Relaxed structures from a DFT study of the bcc Mo(001) / 3.4 O atoms per nm² / bcc Mo(001) junction

They can include metastable forms and reference structures, such as a clean host or a free molecule. Learned potentials proposed many of the starting structures, and made any amorphous part.

The stack (Mo83O2), relaxed in r2SCAN under constraints:
85
Lattice="7.0454 0 0 2.8182 8.4545 0 0 0 34" pbc="T T F"
Mo 4.932 0.705 6.5
Mo 0.705 2.114 6.5
Mo 3.523 3.523 6.5
Mo 6.341 4.932 6.5
Mo 2.114 6.341 6.5
Mo 4.932 7.75 6.5
Mo 0 0 8.075
Mo 2.818 1.409 8.075
Mo 5.636 2.818 8.075
Mo 1.409 4.227 8.075
Mo 4.227 5.636 8.075
Mo 7.045 7.045 8.075
Mo 4.932 0.705 9.651
Mo 0.705 2.114 9.651
Mo 3.523 3.523 9.651
Mo 6.341 4.932 9.651
Mo 2.114 6.341 9.651
Mo 4.932 7.75 9.651
Mo 7.059 7.041 11.136
Mo 7.042 0.003 11.226
Mo 2.815 1.412 11.223
Mo 5.634 2.814 11.235
Mo 1.408 4.219 11.225
Mo 4.232 5.628 11.212
Mo 4.932 0.728 12.812
Mo 7.749 2.114 12.831
Mo 3.514 3.528 12.848
Mo 6.329 4.92 12.788
Mo 2.119 6.354 12.811
Mo 4.925 7.735 12.766
Mo 7.041 7.052 14.069
Mo 2.813 1.374 14.423
Mo 5.62 2.817 14.425
Mo 8.448 4.213 14.38
Mo 4.215 5.622 14.4
Mo 2.904 8.429 14.415
O 1.567 0.46 16.014
Mo 4.978 0.701 16.011
Mo 7.668 2.27 16.013
Mo 3.51 3.534 16.007
Mo 6.285 5.019 16.01
Mo 2.105 6.296 16.008
O 7.096 7.054 16.005
Mo 2.809 1.369 17.572
Mo 5.612 2.818 17.583
Mo 8.449 4.216 17.617
Mo 4.214 5.634 17.604
Mo 2.902 8.432 17.574
Mo 7.041 7.053 17.937
Mo 4.931 0.733 19.212
Mo 7.746 2.113 19.198
Mo 3.51 3.528 19.177
Mo 6.327 4.917 19.234
Mo 2.12 6.355 19.214
Mo 4.928 7.732 19.26
Mo 7.04 0.005 20.776
Mo 2.811 1.414 20.779
Mo 5.632 2.818 20.773
Mo 8.449 4.225 20.778
Mo 4.228 5.631 20.795
Mo 7.051 7.043 20.871
Mo 4.931 0.715 22.369
Mo 7.743 2.124 22.367
Mo 3.516 3.522 22.362
Mo 6.33 4.93 22.377
Mo 9.155 6.341 22.371
Mo 4.923 7.76 22.378
Mo 7.04 0.003 23.945
Mo 2.813 1.413 23.945
Mo 5.631 2.822 23.945
Mo 8.449 4.231 23.945
Mo 4.222 5.64 23.945
Mo 7.04 7.049 23.945
Mo 4.927 0.708 25.52
Mo 7.745 2.117 25.52
Mo 3.518 3.526 25.52
Mo 6.336 4.935 25.52
Mo 9.154 6.344 25.52
Mo 4.927 7.753 25.52
Mo 7.04 0.003 27.096
Mo 2.813 1.413 27.096
Mo 5.631 2.822 27.096
Mo 8.449 4.231 27.096
Mo 4.222 5.64 27.096
Mo 7.04 7.049 27.096

The stack (Mo84O2), relaxed in r2SCAN under constraints:
86
Lattice="7.0454 0 0 2.8182 8.4545 0 0 0 34" pbc="T T F"
Mo 4.932 0.705 6.5
Mo 0.705 2.114 6.5
Mo 3.523 3.523 6.5
Mo 6.341 4.932 6.5
Mo 2.114 6.341 6.5
Mo 4.932 7.75 6.5
Mo 0 0 8.075
Mo 2.818 1.409 8.075
Mo 5.636 2.818 8.075
Mo 1.409 4.227 8.075
Mo 4.227 5.636 8.075
Mo 7.045 7.045 8.075
Mo 4.932 0.705 9.651
Mo 0.705 2.114 9.651
Mo 3.523 3.523 9.651
Mo 6.341 4.932 9.651
Mo 2.114 6.341 9.651
Mo 4.932 7.75 9.651
Mo 0.004 0.002 11.225
Mo 2.822 1.41 11.226
Mo 5.644 2.818 11.224
Mo 1.413 4.228 11.174
Mo 4.229 5.643 11.216
Mo 7.05 7.049 11.228
Mo 4.934 0.707 12.824
Mo 0.706 2.106 12.799
Mo 3.535 3.523 12.807
Mo 6.341 4.938 12.806
Mo 2.125 6.351 12.805
Mo 4.94 7.755 12.818
Mo 1.415 4.221 14.174
Mo 7.051 0.025 14.406
Mo 2.824 1.412 14.406
Mo 5.654 2.81 14.404
Mo 4.282 5.664 14.354
Mo 7.054 7.065 14.404
Mo 3.603 3.427 15.948
Mo 9.154 6.479 15.947
Mo 4.905 0.697 16.035
Mo 7.696 2.046 16.042
Mo 6.32 4.938 16.025
Mo 4.956 7.774 16
O 1.869 4.484 16.101
Mo 4.408 5.721 17.499
Mo 5.532 2.75 17.622
Mo 7.05 7.054 17.648
Mo 9.833 8.448 17.61
Mo 2.754 1.372 17.652
Mo 8.122 4.054 17.888
O 2.799 4.911 18.256
Mo 4.864 0.665 19.257
Mo 7.663 2.029 19.315
Mo 3.496 3.398 19.341
Mo 6.227 4.903 19.314
Mo 9.049 6.391 19.326
Mo 4.873 7.725 19.251
Mo 2.745 1.343 20.865
Mo 5.557 2.755 20.866
Mo 8.347 4.168 20.928
Mo 4.16 5.611 20.901
Mo 6.964 7.022 20.861
Mo 9.785 8.415 20.859
Mo 4.855 0.658 22.446
Mo 9.08 6.301 22.444
Mo 7.677 2.066 22.461
Mo 3.446 3.48 22.453
Mo 6.263 4.89 22.451
Mo 4.85 7.704 22.452
Mo 2.739 1.365 24.021
Mo 5.557 2.774 24.021
Mo 8.376 4.183 24.021
Mo 4.148 5.592 24.021
Mo 6.967 7.001 24.021
Mo 9.785 8.41 24.021
Mo 4.853 0.661 25.597
Mo 7.671 2.07 25.597
Mo 3.444 3.479 25.597
Mo 6.262 4.888 25.597
Mo 9.08 6.297 25.597
Mo 4.853 7.706 25.597
Mo 2.739 1.365 27.172
Mo 5.557 2.774 27.172
Mo 8.376 4.183 27.172
Mo 4.148 5.592 27.172
Mo 6.967 7.001 27.172
Mo 9.785 8.41 27.172

The stack (Mo82O2), relaxed in r2SCAN under constraints:
84
Lattice="7.0454 0 0 2.8182 8.4545 0 0 0 34" pbc="T T F"
Mo 4.932 0.705 6.5
Mo 0.705 2.114 6.5
Mo 3.523 3.523 6.5
Mo 6.341 4.932 6.5
Mo 2.114 6.341 6.5
Mo 4.932 7.75 6.5
Mo 0 0 8.075
Mo 2.818 1.409 8.075
Mo 5.636 2.818 8.075
Mo 1.409 4.227 8.075
Mo 4.227 5.636 8.075
Mo 7.045 7.045 8.075
Mo 4.932 0.705 9.651
Mo 0.705 2.114 9.651
Mo 3.523 3.523 9.651
Mo 6.341 4.932 9.651
Mo 2.114 6.341 9.651
Mo 4.932 7.75 9.651
Mo 2.807 1.408 11.214
Mo 5.635 2.819 11.212
Mo 8.451 4.229 11.211
Mo 4.227 5.638 11.205
Mo 7.049 7.04 11.216
Mo 9.862 8.452 11.212
Mo 4.935 0.704 12.754
Mo 0.732 2.112 12.795
Mo 3.539 3.521 12.802
Mo 6.335 4.934 12.793
Mo 9.149 6.358 12.797
Mo 4.912 7.745 12.802
Mo 8.448 4.246 14.312
Mo 4.237 5.655 14.327
Mo 6.972 0.012 14.36
Mo 2.861 1.347 14.397
Mo 5.609 2.768 14.352
Mo 6.994 7.115 14.408
O 3.583 0.025 15.884
O 6.11 1.276 15.891
Mo 0.869 2.196 15.893
Mo 3.545 3.583 15.887
Mo 6.335 4.946 15.889
Mo 2.155 6.324 15.891
Mo 6.993 7.122 17.345
Mo 6.977 0.001 17.399
Mo 2.861 1.336 17.358
Mo 5.606 2.765 17.404
Mo 4.242 5.664 17.439
Mo 8.449 4.249 17.455
Mo 4.928 0.705 19.037
Mo 0.726 2.114 18.997
Mo 3.534 3.518 18.983
Mo 6.331 4.937 18.996
Mo 9.145 6.358 18.997
Mo 4.905 7.745 18.989
Mo 7.044 7.044 20.547
Mo 7.038 0 20.553
Mo 2.803 1.408 20.55
Mo 5.634 2.821 20.551
Mo 8.449 4.231 20.556
Mo 4.224 5.639 20.561
Mo 4.93 0.706 22.134
Mo 7.749 2.12 22.132
Mo 3.521 3.527 22.126
Mo 6.339 4.933 22.13
Mo 9.155 6.342 22.134
Mo 4.927 7.752 22.129
Mo 7.041 0.003 23.702
Mo 2.814 1.413 23.702
Mo 5.632 2.822 23.702
Mo 8.45 4.231 23.702
Mo 4.223 5.64 23.702
Mo 7.041 7.049 23.702
Mo 4.927 0.708 25.277
Mo 7.745 2.117 25.277
Mo 3.518 3.526 25.277
Mo 6.336 4.935 25.277
Mo 9.154 6.344 25.277
Mo 4.927 7.753 25.277
Mo 7.041 0.003 26.853
Mo 2.814 1.413 26.853
Mo 5.632 2.822 26.853
Mo 8.45 4.231 26.853
Mo 4.223 5.64 26.853
Mo 7.041 7.049 26.853

The stack (Mo83O2, net moment 8.6 μB), relaxed in r2SCAN under constraints:
85
Lattice="7.0454 0 0 2.8182 8.4545 0 0 0 34" pbc="T T F"
Mo 4.932 0.705 6.5
Mo 0.705 2.114 6.5
Mo 3.523 3.523 6.5
Mo 6.341 4.932 6.5
Mo 2.114 6.341 6.5
Mo 4.932 7.75 6.5
Mo 0 0 8.075
Mo 2.818 1.409 8.075
Mo 5.636 2.818 8.075
Mo 1.409 4.227 8.075
Mo 4.227 5.636 8.075
Mo 7.045 7.045 8.075
Mo 4.932 0.705 9.651
Mo 0.705 2.114 9.651
Mo 3.523 3.523 9.651
Mo 6.341 4.932 9.651
Mo 2.114 6.341 9.651
Mo 4.932 7.75 9.651
Mo 0.006 0.002 11.22
Mo 2.811 1.408 11.22
Mo 5.634 2.821 11.214
Mo 8.452 4.225 11.211
Mo 4.23 5.64 11.211
Mo 7.047 7.044 11.214
Mo 4.931 0.706 12.744
Mo 0.718 2.117 12.803
Mo 3.534 3.514 12.801
Mo 6.34 4.933 12.805
Mo 9.146 6.352 12.801
Mo 4.917 7.748 12.803
Mo 8.449 4.231 14.338
Mo 4.23 5.636 14.338
Mo 6.977 0.01 14.374
Mo 2.885 1.403 14.375
Mo 5.611 2.775 14.383
Mo 7.069 7.092 14.383
O 3.769 0.116 15.932
O 6.092 1.297 15.932
Mo 0.868 2.184 15.932
Mo 3.536 3.589 15.93
Mo 6.339 4.934 15.931
Mo 2.098 6.279 15.93
Mo 4.766 7.684 15.932
Mo 6.975 0.01 17.465
Mo 2.884 1.403 17.465
Mo 5.612 2.774 17.459
Mo 8.447 4.234 17.51
Mo 4.23 5.634 17.51
Mo 7.065 7.094 17.459
Mo 4.929 0.707 19.13
Mo 0.719 2.119 19.069
Mo 3.533 3.514 19.069
Mo 6.338 4.934 19.063
Mo 9.143 6.354 19.069
Mo 4.912 7.749 19.069
Mo 0.003 0.004 20.627
Mo 2.809 1.411 20.627
Mo 5.632 2.824 20.631
Mo 8.45 4.228 20.636
Mo 4.225 5.641 20.636
Mo 7.043 7.045 20.631
Mo 4.928 0.707 22.217
Mo 7.747 2.119 22.212
Mo 3.52 3.527 22.213
Mo 6.337 4.935 22.208
Mo 9.154 6.342 22.213
Mo 4.927 7.75 22.212
Mo 7.041 0.003 23.783
Mo 2.814 1.412 23.783
Mo 5.632 2.821 23.783
Mo 8.45 4.23 23.783
Mo 4.223 5.639 23.783
Mo 7.041 7.048 23.783
Mo 4.927 0.708 25.358
Mo 7.745 2.117 25.358
Mo 3.518 3.526 25.358
Mo 6.336 4.935 25.358
Mo 9.154 6.344 25.358
Mo 4.927 7.753 25.358
Mo 7.041 0.003 26.934
Mo 2.814 1.412 26.934
Mo 5.632 2.821 26.934
Mo 8.45 4.23 26.934
Mo 4.223 5.639 26.934
Mo 7.041 7.048 26.934

The stack (Mo83O2, net moment 9.5 μB), relaxed in r2SCAN under constraints:
85
Lattice="7.0454 0 0 2.8182 8.4545 0 0 0 34" pbc="T T F"
Mo 4.932 0.705 6.5
Mo 0.705 2.114 6.5
Mo 3.523 3.523 6.5
Mo 6.341 4.932 6.5
Mo 2.114 6.341 6.5
Mo 4.932 7.75 6.5
Mo 0 0 8.075
Mo 2.818 1.409 8.075
Mo 5.636 2.818 8.075
Mo 1.409 4.227 8.075
Mo 4.227 5.636 8.075
Mo 7.045 7.045 8.075
Mo 4.932 0.705 9.651
Mo 0.705 2.114 9.651
Mo 3.523 3.523 9.651
Mo 6.341 4.932 9.651
Mo 2.114 6.341 9.651
Mo 4.932 7.75 9.651
Mo 2.807 1.413 11.23
Mo 5.639 2.829 11.223
Mo 1.41 4.228 11.233
Mo 4.225 5.636 11.233
Mo 7.042 7.035 11.223
Mo 2.828 8.451 11.23
Mo 4.931 0.705 12.657
Mo 0.71 2.112 12.837
Mo 3.526 3.521 12.821
Mo 6.34 4.932 12.845
Mo 9.153 6.344 12.821
Mo 4.924 7.753 12.837
Mo 7.008 0.014 14.432
Mo 2.852 1.398 14.432
Mo 5.617 2.778 14.44
Mo 8.443 4.23 14.382
Mo 4.236 5.636 14.382
Mo 7.061 7.088 14.44
O 4.931 0.706 14.68
Mo 0.773 2.133 15.985
Mo 3.502 3.573 15.984
Mo 6.338 4.933 15.98
Mo 2.13 6.294 15.984
Mo 4.859 7.734 15.985
O 4.929 0.707 17.293
Mo 7.001 0.017 17.517
Mo 2.856 1.396 17.518
Mo 5.614 2.773 17.511
Mo 7.062 7.095 17.511
Mo 8.442 4.23 17.572
Mo 4.234 5.637 17.572
Mo 0.711 2.115 19.14
Mo 6.337 4.934 19.12
Mo 4.918 7.754 19.14
Mo 3.524 3.526 19.156
Mo 9.151 6.343 19.156
Mo 4.928 0.707 19.324
Mo 0.006 0 20.724
Mo 2.803 1.415 20.724
Mo 5.634 2.831 20.732
Mo 8.452 4.23 20.714
Mo 4.222 5.639 20.714
Mo 7.039 7.039 20.732
Mo 4.927 0.708 22.348
Mo 7.743 2.119 22.309
Mo 3.518 3.528 22.31
Mo 6.336 4.935 22.302
Mo 9.154 6.342 22.31
Mo 4.929 7.751 22.309
Mo 7.04 0.004 23.883
Mo 2.813 1.413 23.883
Mo 5.631 2.822 23.883
Mo 8.449 4.231 23.883
Mo 4.222 5.64 23.883
Mo 7.04 7.049 23.883
Mo 4.926 0.708 25.458
Mo 7.745 2.117 25.458
Mo 3.517 3.526 25.458
Mo 6.336 4.935 25.458
Mo 9.154 6.344 25.458
Mo 4.926 7.753 25.458
Mo 7.04 0.004 27.034
Mo 2.813 1.413 27.034
Mo 5.631 2.822 27.034
Mo 8.449 4.231 27.034
Mo 4.222 5.64 27.034
Mo 7.04 7.049 27.034

The stack (Mo83O2, net moment 8.6 μB), relaxed in r2SCAN under constraints:
85
Lattice="7.0454 0 0 2.8182 8.4545 0 0 0 34" pbc="T T F"
Mo 4.932 0.705 6.5
Mo 0.705 2.114 6.5
Mo 3.523 3.523 6.5
Mo 6.341 4.932 6.5
Mo 2.114 6.341 6.5
Mo 4.932 7.75 6.5
Mo 0 0 8.075
Mo 2.818 1.409 8.075
Mo 5.636 2.818 8.075
Mo 1.409 4.227 8.075
Mo 4.227 5.636 8.075
Mo 7.045 7.045 8.075
Mo 4.932 0.705 9.651
Mo 0.705 2.114 9.651
Mo 3.523 3.523 9.651
Mo 6.341 4.932 9.651
Mo 2.114 6.341 9.651
Mo 4.932 7.75 9.651
Mo 0 0 11.224
Mo 2.818 1.407 11.219
Mo 5.636 2.817 11.223
Mo 1.409 4.227 11.219
Mo 4.228 5.637 11.223
Mo 7.046 7.047 11.219
Mo 4.933 0.706 12.799
Mo 0.702 2.108 12.805
Mo 3.53 3.521 12.806
Mo 6.334 4.933 12.806
Mo 2.116 6.347 12.805
Mo 4.931 7.749 12.799
Mo 1.409 4.227 14.301
Mo 0 0 14.361
Mo 2.817 1.41 14.356
Mo 5.644 2.834 14.375
Mo 4.22 5.621 14.375
Mo 7.047 7.045 14.356
Mo 4.949 0.709 15.924
Mo 4.916 7.745 15.924
Mo 7.759 2.176 15.976
Mo 3.475 3.56 15.976
Mo 6.389 4.894 15.976
Mo 2.105 6.278 15.976
Mo 0 0 17.5
Mo 2.87 1.295 17.498
Mo 5.58 2.797 17.502
O 1.967 3.099 17.499
O 7.898 5.354 17.499
Mo 4.285 5.657 17.502
Mo 6.995 7.159 17.498
Mo 7.756 2.171 19.047
Mo 3.476 3.56 19.049
Mo 6.389 4.893 19.049
Mo 2.108 6.283 19.047
Mo 4.945 0.707 19.092
Mo 4.92 7.747 19.092
Mo 0.001 0 20.633
Mo 2.816 1.41 20.639
Mo 5.642 2.831 20.619
Mo 4.223 5.623 20.619
Mo 7.048 7.043 20.639
Mo 1.41 4.227 20.692
Mo 4.934 0.706 22.218
Mo 0.703 2.108 22.215
Mo 3.531 3.522 22.213
Mo 6.334 4.932 22.213
Mo 2.116 6.346 22.215
Mo 4.931 7.748 22.218
Mo 0.001 0 23.781
Mo 2.819 1.409 23.781
Mo 5.637 2.818 23.781
Mo 1.41 4.227 23.781
Mo 4.228 5.636 23.781
Mo 7.046 7.045 23.781
Mo 4.932 0.704 25.356
Mo 0.705 2.113 25.356
Mo 3.523 3.522 25.356
Mo 6.342 4.931 25.356
Mo 2.114 6.34 25.356
Mo 4.932 7.749 25.356
Mo 0.001 0 26.932
Mo 2.819 1.409 26.932
Mo 5.637 2.818 26.932
Mo 1.41 4.227 26.932
Mo 4.228 5.636 26.932
Mo 7.046 7.045 26.932

One of the parted halves (Mo42O2), relaxed in r2SCAN with the first 18 atoms held:
44
Lattice="7.0454 0 0 2.8182 8.4545 0 0 0 34" pbc="T T F"
Mo 7.04 0.004 23.883
Mo 2.813 1.413 23.883
Mo 5.631 2.822 23.883
Mo 8.449 4.231 23.883
Mo 4.222 5.64 23.883
Mo 7.04 7.049 23.883
Mo 4.926 0.708 25.458
Mo 7.745 2.117 25.458
Mo 3.517 3.526 25.458
Mo 6.336 4.935 25.458
Mo 9.154 6.344 25.458
Mo 4.926 7.753 25.458
Mo 7.04 0.004 27.034
Mo 2.813 1.413 27.034
Mo 5.631 2.822 27.034
Mo 8.449 4.231 27.034
Mo 4.222 5.64 27.034
Mo 7.04 7.049 27.034
O 4.289 2.184 16.32
O 2.748 4.871 16.321
Mo 3.085 1.464 17.571
Mo 5.583 2.813 17.641
Mo 1.452 4.246 17.641
Mo 3.96 5.579 17.572
Mo 6.913 7.092 17.781
Mo 2.928 8.42 17.782
Mo 0.709 2.096 19.094
Mo 6.328 4.956 19.097
Mo 4.954 0.685 19.168
Mo 3.518 3.526 19.19
Mo 9.128 6.367 19.167
Mo 4.925 7.754 19.153
Mo 2.817 1.406 20.735
Mo 5.65 2.826 20.729
Mo 8.432 4.227 20.729
Mo 4.218 5.646 20.735
Mo 0.005 0.011 20.778
Mo 7.03 7.042 20.777
Mo 4.931 0.71 22.3
Mo 7.749 2.121 22.294
Mo 3.517 3.526 22.304
Mo 6.332 4.931 22.296
Mo 9.149 6.342 22.3
Mo 4.926 7.754 22.304

One of the parted halves (Mo36), relaxed in r2SCAN with the first 18 atoms held:
36
Lattice="7.0454 0 0 2.8182 8.4545 0 0 0 34" pbc="T T F"
Mo 4.932 0.705 6.5
Mo 0.705 2.114 6.5
Mo 3.523 3.523 6.5
Mo 6.341 4.932 6.5
Mo 2.114 6.341 6.5
Mo 4.932 7.75 6.5
Mo 0 0 8.075
Mo 2.818 1.409 8.075
Mo 5.636 2.818 8.075
Mo 1.409 4.227 8.075
Mo 4.227 5.636 8.075
Mo 7.045 7.045 8.075
Mo 4.932 0.705 9.651
Mo 0.705 2.114 9.651
Mo 3.523 3.523 9.651
Mo 6.341 4.932 9.651
Mo 2.114 6.341 9.651
Mo 4.932 7.75 9.651
Mo 0 0.002 11.189
Mo 2.819 1.409 11.19
Mo 5.637 2.816 11.189
Mo 1.409 4.228 11.19
Mo 4.227 5.636 11.19
Mo 7.046 7.046 11.189
Mo 4.933 0.705 12.826
Mo 7.749 2.113 12.827
Mo 3.523 3.521 12.821
Mo 6.341 4.932 12.824
Mo 2.114 6.343 12.822
Mo 4.932 7.752 12.823
Mo 2.819 1.416 14.198
Mo 5.631 2.816 14.198
Mo 1.43 4.248 14.199
Mo 4.218 5.629 14.2
Mo 7.017 7.031 14.199
Mo 2.826 8.448 14.198

One of the parted halves (Mo47O2), relaxed in r2SCAN with the first 18 atoms held:
49
Lattice="7.0454 0 0 2.8182 8.4545 0 0 0 34" pbc="T T F"
Mo 7.04 0.004 23.883
Mo 2.813 1.413 23.883
Mo 5.631 2.822 23.883
Mo 8.449 4.231 23.883
Mo 4.222 5.64 23.883
Mo 7.04 7.049 23.883
Mo 4.926 0.708 25.458
Mo 7.745 2.117 25.458
Mo 3.517 3.526 25.458
Mo 6.336 4.935 25.458
Mo 9.154 6.344 25.458
Mo 4.926 7.753 25.458
Mo 7.04 0.004 27.034
Mo 2.813 1.413 27.034
Mo 5.631 2.822 27.034
Mo 8.449 4.231 27.034
Mo 4.222 5.64 27.034
Mo 7.04 7.049 27.034
O 5.738 3.082 15.492
O 6.933 6.792 15.492
Mo 6.337 4.935 16.024
Mo 7.613 2.137 16.182
Mo 3.671 3.445 16.18
Mo 8.998 6.43 16.179
Mo 5.058 7.73 16.182
Mo 2.81 1.429 17.541
Mo 8.447 4.249 17.525
Mo 4.224 5.622 17.526
Mo 2.814 8.442 17.543
Mo 5.622 2.773 17.632
Mo 7.048 7.098 17.633
Mo 6.336 4.935 19.13
Mo 4.926 0.708 19.173
Mo 0.711 2.107 19.19
Mo 3.514 3.524 19.202
Mo 9.157 6.346 19.202
Mo 4.915 7.764 19.191
Mo 0.002 0.005 20.727
Mo 2.805 1.411 20.727
Mo 5.622 2.819 20.738
Mo 8.45 4.227 20.712
Mo 4.221 5.643 20.712
Mo 7.049 7.052 20.739
Mo 4.926 0.708 22.312
Mo 7.744 2.117 22.331
Mo 3.516 3.529 22.335
Mo 6.336 4.935 22.299
Mo 9.155 6.342 22.335
Mo 4.927 7.753 22.331

One of the parted halves (Mo41O2), relaxed in r2SCAN with the first 18 atoms held:
43
Lattice="7.0454 0 0 2.8182 8.4545 0 0 0 34" pbc="T T F"
Mo 4.932 0.705 6.5
Mo 0.705 2.114 6.5
Mo 3.523 3.523 6.5
Mo 6.341 4.932 6.5
Mo 2.114 6.341 6.5
Mo 4.932 7.75 6.5
Mo 0 0 8.075
Mo 2.818 1.409 8.075
Mo 5.636 2.818 8.075
Mo 1.409 4.227 8.075
Mo 4.227 5.636 8.075
Mo 7.045 7.045 8.075
Mo 4.932 0.705 9.651
Mo 0.705 2.114 9.651
Mo 3.523 3.523 9.651
Mo 6.341 4.932 9.651
Mo 2.114 6.341 9.651
Mo 4.932 7.75 9.651
Mo 0.005 0.001 11.229
Mo 2.813 1.408 11.229
Mo 5.628 2.812 11.214
Mo 1.409 4.225 11.24
Mo 4.228 5.639 11.24
Mo 7.053 7.052 11.214
Mo 4.932 0.705 12.808
Mo 0.721 2.1 12.79
Mo 3.517 3.519 12.779
Mo 6.341 4.932 12.839
Mo 2.119 6.343 12.78
Mo 4.915 7.763 12.789
Mo 5.631 2.783 14.324
Mo 7.051 7.081 14.323
Mo 2.816 1.422 14.416
Mo 8.455 4.24 14.43
Mo 4.227 5.623 14.429
Mo 2.819 8.441 14.415
Mo 7.626 2.138 15.786
Mo 3.678 3.458 15.786
Mo 9.001 6.408 15.787
Mo 5.055 7.722 15.786
Mo 6.344 4.931 15.945
O 5.741 3.071 16.467
O 6.941 6.794 16.468

One of the parted halves (Mo42), relaxed in r2SCAN with the first 18 atoms held:
42
Lattice="7.0454 0 0 2.8182 8.4545 0 0 0 34" pbc="T T F"
Mo 7.04 0.004 23.883
Mo 2.813 1.413 23.883
Mo 5.631 2.822 23.883
Mo 8.449 4.231 23.883
Mo 4.222 5.64 23.883
Mo 7.04 7.049 23.883
Mo 4.926 0.708 25.458
Mo 7.745 2.117 25.458
Mo 3.517 3.526 25.458
Mo 6.336 4.935 25.458
Mo 9.154 6.344 25.458
Mo 4.926 7.753 25.458
Mo 7.04 0.004 27.034
Mo 2.813 1.413 27.034
Mo 5.631 2.822 27.034
Mo 8.449 4.231 27.034
Mo 4.222 5.64 27.034
Mo 7.04 7.049 27.034
Mo 2.552 1.504 17.688
Mo 1.671 4.15 17.687
Mo 3.959 5.732 17.687
Mo 3.077 8.378 17.689
Mo 5.629 2.812 17.752
Mo 7.037 7.044 17.753
Mo 4.927 0.709 19.103
Mo 7.706 2.132 19.146
Mo 3.558 3.515 19.145
Mo 6.336 4.936 19.102
Mo 9.114 6.358 19.146
Mo 4.966 7.742 19.146
Mo 7.038 0.004 20.725
Mo 2.815 1.413 20.724
Mo 8.447 4.231 20.724
Mo 4.224 5.64 20.724
Mo 5.631 2.822 20.774
Mo 7.04 7.049 20.774
Mo 4.926 0.708 22.294
Mo 7.738 2.12 22.308
Mo 3.524 3.525 22.308
Mo 6.336 4.936 22.294
Mo 9.147 6.347 22.308
Mo 4.933 7.752 22.308

One of the parted halves (Mo41), relaxed in r2SCAN with the first 18 atoms held:
41
Lattice="7.0454 0 0 2.8182 8.4545 0 0 0 34" pbc="T T F"
Mo 4.932 0.705 6.5
Mo 0.705 2.114 6.5
Mo 3.523 3.523 6.5
Mo 6.341 4.932 6.5
Mo 2.114 6.341 6.5
Mo 4.932 7.75 6.5
Mo 0 0 8.075
Mo 2.818 1.409 8.075
Mo 5.636 2.818 8.075
Mo 1.409 4.227 8.075
Mo 4.227 5.636 8.075
Mo 7.045 7.045 8.075
Mo 4.932 0.705 9.651
Mo 0.705 2.114 9.651
Mo 3.523 3.523 9.651
Mo 6.341 4.932 9.651
Mo 2.114 6.341 9.651
Mo 4.932 7.75 9.651
Mo 7.045 0.005 11.228
Mo 2.819 1.403 11.229
Mo 5.628 2.806 11.217
Mo 1.407 4.222 11.222
Mo 4.229 5.641 11.222
Mo 7.053 7.058 11.216
Mo 4.932 0.704 12.839
Mo 0.702 2.105 12.787
Mo 3.525 3.515 12.773
Mo 6.341 4.932 12.783
Mo 9.156 6.348 12.773
Mo 4.934 7.758 12.787
Mo 2.795 1.414 14.4
Mo 5.646 2.836 14.39
Mo 8.45 4.223 14.387
Mo 4.232 5.639 14.386
Mo 7.036 7.028 14.391
Mo 2.841 8.449 14.4
Mo 3.513 3.597 15.749
Mo 2.124 6.266 15.748
Mo 0.75 2.13 15.756
Mo 6.339 4.931 15.779
Mo 4.888 7.733 15.756

One of the parted halves (Mo42O2), relaxed in r2SCAN with the first 18 atoms held:
44
Lattice="7.0454 0 0 2.8182 8.4545 0 0 0 34" pbc="T T F"
Mo 7.04 0.004 23.883
Mo 2.813 1.413 23.883
Mo 5.631 2.822 23.883
Mo 8.449 4.231 23.883
Mo 4.222 5.64 23.883
Mo 7.04 7.049 23.883
Mo 4.926 0.708 25.458
Mo 7.745 2.117 25.458
Mo 3.517 3.526 25.458
Mo 6.336 4.935 25.458
Mo 9.154 6.344 25.458
Mo 4.926 7.753 25.458
Mo 7.04 0.004 27.034
Mo 2.813 1.413 27.034
Mo 5.631 2.822 27.034
Mo 8.449 4.231 27.034
Mo 4.222 5.64 27.034
Mo 7.04 7.049 27.034
O 4.225 2.163 16.246
O 7.039 3.488 16.247
Mo 5.632 2.824 17.484
Mo 3.05 1.572 17.556
Mo 8.218 4.068 17.558
Mo 0.07 0.058 17.779
Mo 4.147 5.581 17.78
Mo 7.034 7.054 17.786
Mo 4.937 0.669 19.135
Mo 6.326 4.974 19.134
Mo 9.158 6.358 19.108
Mo 4.921 7.74 19.11
Mo 0.699 2.088 19.165
Mo 3.518 3.553 19.166
Mo 2.823 1.408 20.72
Mo 5.631 2.822 20.714
Mo 8.439 4.234 20.72
Mo 4.214 5.656 20.781
Mo 7.041 7.048 20.769
Mo 2.82 8.442 20.78
Mo 4.935 0.71 22.298
Mo 0.706 2.118 22.304
Mo 3.511 3.525 22.305
Mo 6.327 4.933 22.298
Mo 9.152 6.339 22.294
Mo 4.929 7.758 22.295

One of the parted halves (Mo36, net moment 2.9 μB), relaxed in r2SCAN with the first 18 atoms held:
36
Lattice="7.0454 0 0 2.8182 8.4545 0 0 0 34" pbc="T T F"
Mo 4.932 0.705 6.5
Mo 0.705 2.114 6.5
Mo 3.523 3.523 6.5
Mo 6.341 4.932 6.5
Mo 2.114 6.341 6.5
Mo 4.932 7.75 6.5
Mo 0 0 8.075
Mo 2.818 1.409 8.075
Mo 5.636 2.818 8.075
Mo 1.409 4.227 8.075
Mo 4.227 5.636 8.075
Mo 7.045 7.045 8.075
Mo 4.932 0.705 9.651
Mo 0.705 2.114 9.651
Mo 3.523 3.523 9.651
Mo 6.341 4.932 9.651
Mo 2.114 6.341 9.651
Mo 4.932 7.75 9.651
Mo 7.039 0.001 11.212
Mo 2.824 1.407 11.212
Mo 5.636 2.818 11.168
Mo 8.448 4.229 11.213
Mo 4.233 5.634 11.213
Mo 7.045 7.045 11.168
Mo 4.932 0.705 12.842
Mo 7.714 2.126 12.802
Mo 3.559 3.512 12.804
Mo 6.341 4.931 12.844
Mo 9.123 6.353 12.803
Mo 4.968 7.739 12.802
Mo 5.634 2.808 14.19
Mo 7.044 7.041 14.189
Mo 2.563 1.501 14.252
Mo 1.664 4.143 14.253
Mo 3.975 5.732 14.253
Mo 3.075 8.372 14.252
